Relaxed crystal structures

RaAg2Au4 (P42/mnm), relaxed in r2SCAN:
{"group": "P4_2/mnm", "cell": {"a": 8.295, "c": 4.504}, "sites": [["Ra", "2a", 0, 0, 0], ["Ag", "4f", 0.277, 0.277, 0], ["Au", "8i", 0.1475, 0.5923, 0]]}

RaAg2Au4 (Pnma), relaxed in r2SCAN:
{"group": "Pnma", "cell": {"a": 9.159, "b": 5.907, "c": 11.462}, "sites": [["Ra", "4c", 0.2673, 0.25, 0.5574], ["Ag", "8d", 0.0609, 0.5098, 0.308], ["Au", "4c", 0.1553, 0.25, 0.855], ["Au", "4c", 0.3189, 0.25, 0.2612], ["Au", "4c", 0.0776, 0.25, 0.0971], ["Au", "4c", 0.399, 0.25, 0.0179]]}

RaAg2Au4 (I4/mmm), relaxed in r2SCAN:
{"group": "I4/mmm", "cell": {"a": 7.404, "c": 5.571}, "sites": [["Ra", "2a", 0, 0, 0], ["Ag", "4d", 0, 0.5, 0.25], ["Au", "8h", 0.3072, 0.3072, 0]]}

RaAg2Au3 (Cmmm), no spin, relaxed in r2SCAN:
{"group": "Cmmm", "cell": {"a": 5.817, "b": 10.523, "c": 4.516}, "sites": [["Ra", "2a", 0, 0, 0], ["Au", "4i", 0, 0.3318, 0], ["Au", "2c", 0.5, 0, 0.5], ["Ag", "4f", 0.25, 0.25, 0.5]]}

RaAg2Au4 (C2/m), relaxed in r2SCAN:
{"group": "C2/m", "cell": {"a": 4.937, "b": 8.606, "c": 15.526, "beta": 89.55}, "sites": [["Au", "4g", 0, 0.334, 0], ["Ra", "4i", -0.0039, 0, 0.1426], ["Au", "8j", -0.0088, 0.334, 0.272], ["Au", "4i", 0.3264, 0, 0.4245], ["Ag", "8j", 0.3336, 0.3351, 0.4225]]}

RaAg2Au4 (C2/m), relaxed in r2SCAN:
{"group": "C2/m", "cell": {"a": 4.974, "b": 8.617, "c": 82.723, "beta": 89.91}, "sites": [["Ra", "2a", 0, 0, 0], ["Ra", "4i", -0.0003, 0, 0.0516], ["Ra", "4i", -0.0007, 0, 0.1033], ["Ra", "4i", -0.0012, 0, 0.1549], ["Ra", "4i", -0.002, 0, 0.2067], ["Ra", "4i", -0.0034, 0, 0.259], ["Au", "8j", -0.0002, 0.3333, 0.0258], ["Au", "8j", -0.0005, 0.3333, 0.0775], ["Au", "8j", -0.0009, 0.3333, 0.1291], ["Au", "8j", -0.0016, 0.3333, 0.1807], ["Au", "8j", -0.0026, 0.3334, 0.2321], ["Au", "8j", -0.0049, 0.3337, 0.283], ["Au", "4i", 0.3276, 0, 0.3113], ["Ag", "8j", 0.3335, 0.3355, 0.3111], ["Ag", "4i", 0.6642, 0, 0.3402], ["Au", "8j", 0.6637, 0.3332, 0.3402], ["Au", "4i", -0.0027, 0, 0.3693], ["Ag", "8j", -0.0026, 0.333, 0.3692], ["Ag", "4i", 0.3324, 0, 0.3983], ["Au", "8j", 0.3325, 0.3335, 0.3983], ["Au", "4i", 0.6666, 0, 0.4274], ["Ag", "8j", 0.6665, 0.3329, 0.4273], ["Ag", "4i", 0.0006, 0, 0.4564], ["Au", "8j", -0.0007, 0.3332, 0.4564], ["Au", "4i", 0.3321, 0, 0.4857], ["Ag", "8j", 0.3335, 0.3331, 0.4855]]}

Ra2Ag3Au6 (R-3c), no spin, relaxed in r2SCAN:
{"group": "R-3c", "cell": {"a": 8.716, "c": 23.877}, "sites": [["Ra", "12c", 0, 0, 0.0918], ["Ag", "18e", 0.1885, 0, 0.25], ["Au", "36f", 0.3751, 0.0136, 0.1535]]}

RaAg2Au4 (C2/c), relaxed in r2SCAN:
{"group": "C2/c", "cell": {"a": 15.674, "b": 9.007, "c": 24.849, "beta": 114.69}, "sites": [["Ra", "8f", 0.0616, 0.0019, 0.0935], ["Ra", "8f", 0.2819, -0.0005, 0.4236], ["Ra", "4e", 0, 0.5032, 0.75], ["Au", "8f", 0.1447, 0.1755, 0.2431], ["Ag", "8f", 0.0836, -0.1141, 0.2446], ["Ag", "8f", 0.2581, -0.0635, 0.2457], ["Ag", "8f", 0.3898, 0.1879, 0.5836], ["Ag", "8f", 0.2947, -0.0899, 0.5837], ["Ag", "8f", 0.4813, -0.0976, 0.5835], ["Au", "8f", 0.086, 0.3659, 0.1468], ["Au", "8f", -0.0786, -0.1981, 0.1472], ["Au", "8f", 0.2845, -0.1654, 0.1476], ["Au", "8f", 0.3201, 0.3659, 0.4837], ["Au", "8f", 0.1417, -0.1877, 0.4843], ["Au", "8f", 0.5084, -0.1761, 0.4841], ["Au", "8f", 0.4468, 0.3819, 0.6822], ["Au", "8f", 0.2699, -0.1967, 0.6827], ["Au", "8f", 0.6475, -0.1799, 0.6821]]}

RaAg2Au4 (P-1), relaxed in r2SCAN:
{"group": "P-1", "cell": {"a": 13.987, "b": 15.388, "c": 11.632, "alpha": 49.18, "beta": 120.24, "gamma": 100.49}, "sites": [["Ra", "2i", 0.1067, 0.8724, 0.2922], ["Ra", "2i", 0.3897, 0.1257, 0.2073], ["Ra", "2i", 0.0808, 0.555, 0.2503], ["Ra", "2i", 0.7499, -0.0004, 0.2499], ["Ra", "2i", 0.4182, 0.4481, 0.2429], ["Au", "2i", 0.8585, 0.3526, 0.2544], ["Ag", "2i", 0.6809, 0.3948, 0.2654], ["Ag", "2i", 0.6879, 0.2281, 0.2309], ["Ag", "2i", 0.532, 0.7982, 0.2656], ["Ag", "2i", 0.3506, 0.8654, 0.2484], ["Ag", "2i", 0.3589, 0.6771, 0.233], ["Ag", "2i", 0.2087, 0.2441, 0.2315], ["Ag", "2i", 0.0363, 0.3055, 0.2421], ["Ag", "2i", 1.0334, 0.1085, 0.2666], ["Ag", "2i", 0.8792, 0.6818, 0.2516], ["Au", "2i", 0.7094, 0.763, 0.2473], ["Ag", "2i", 0.6925, 0.5729, 0.2692], ["Au", "2i", 0.0715, 0.2519, 0.5491], ["Au", "2i", 0.8694, 0.5205, 0.9476], ["Au", "2i", 0.7457, 0.6871, 0.5689], ["Au", "2i", 0.5422, 0.9665, 0.9392], ["Au", "2i", 0.4286, 0.1338, 0.5406], ["Au", "2i", 0.2301, 0.4067, 0.9358], ["Au", "2i", 0.0929, 0.5658, 0.5569], ["Au", "2i", 0.9128, 0.8336, 0.9695], ["Au", "2i", 0.7243, 0.999, 0.5308], ["Au", "2i", 0.5148, 0.2635, 0.9364], ["Au", "2i", 0.4003, 0.4444, 0.5416], ["Au", "2i", 0.1815, 0.7153, 0.9427], ["Au", "2i", 0.0515, 0.8883, 0.5579], ["Au", "2i", 0.851, 0.1583, 0.959], ["Au", "2i", 0.7087, 0.3487, 0.5605], ["Au", "2i", 0.5198, 0.618, 0.957], ["Au", "2i", 0.3987, 0.8128, 0.558], ["Au", "2i", 0.1779, 0.0708, 0.9453]]}

RaAg2Au4 (Pnnm), relaxed in r2SCAN:
{"group": "Pnnm", "cell": {"a": 8.398, "b": 8.406, "c": 4.442}, "sites": [["Ra", "2a", 0, 0, 0], ["Au", "4g", 0.2834, 0.2754, 0], ["Au", "4g", 0.1503, 0.585, 0], ["Ag", "4g", 0.5943, 0.1401, 0]]}

RaAg2Au4 (Pmn21), relaxed in r2SCAN:
{"group": "Pmn2_1", "cell": {"a": 4.474, "b": 8.382, "c": 8.359}, "sites": [["Ra", "2a", 0, 0.248, 0], ["Ag", "2a", 0, 0.1139, 0.4183], ["Ag", "2a", 0, 0.6591, 0.8756], ["Au", "2a", 0, 0.4035, 0.5984], ["Au", "2a", 0, 0.5239, 0.2834], ["Au", "2a", 0, 0.8455, 0.1634], ["Au", "2a", 0, 0.9629, 0.7274]]}

RaAg2Au4 (Pmc21), relaxed in r2SCAN:
{"group": "Pmc2_1", "cell": {"a": 4.49, "b": 23.843, "c": 5.819}, "sites": [["Ra", "2a", 0, 0.1112, 0], ["Ra", "2a", 0, 0.3319, 0.4775], ["Ag", "2a", 0, 0.4829, 0.4687], ["Ag", "2b", 0.5, -0.0002, 0.2511], ["Ag", "2b", 0.5, 0.2202, 0.7366], ["Ag", "2b", 0.5, 0.4443, 0.7376], ["Au", "2a", 0, 0.0353, 0.4999], ["Au", "2a", 0, 0.184, 0.491], ["Au", "2a", 0, 0.2563, 0.9846], ["Au", "2a", 0, 0.4007, 0.9785], ["Au", "2b", 0.5, 0.1096, 0.507], ["Au", "2b", 0.5, 0.22, 0.2379], ["Au", "2b", 0.5, 0.3292, 0.9707], ["Au", "2b", 0.5, 0.4349, 0.2453]]}
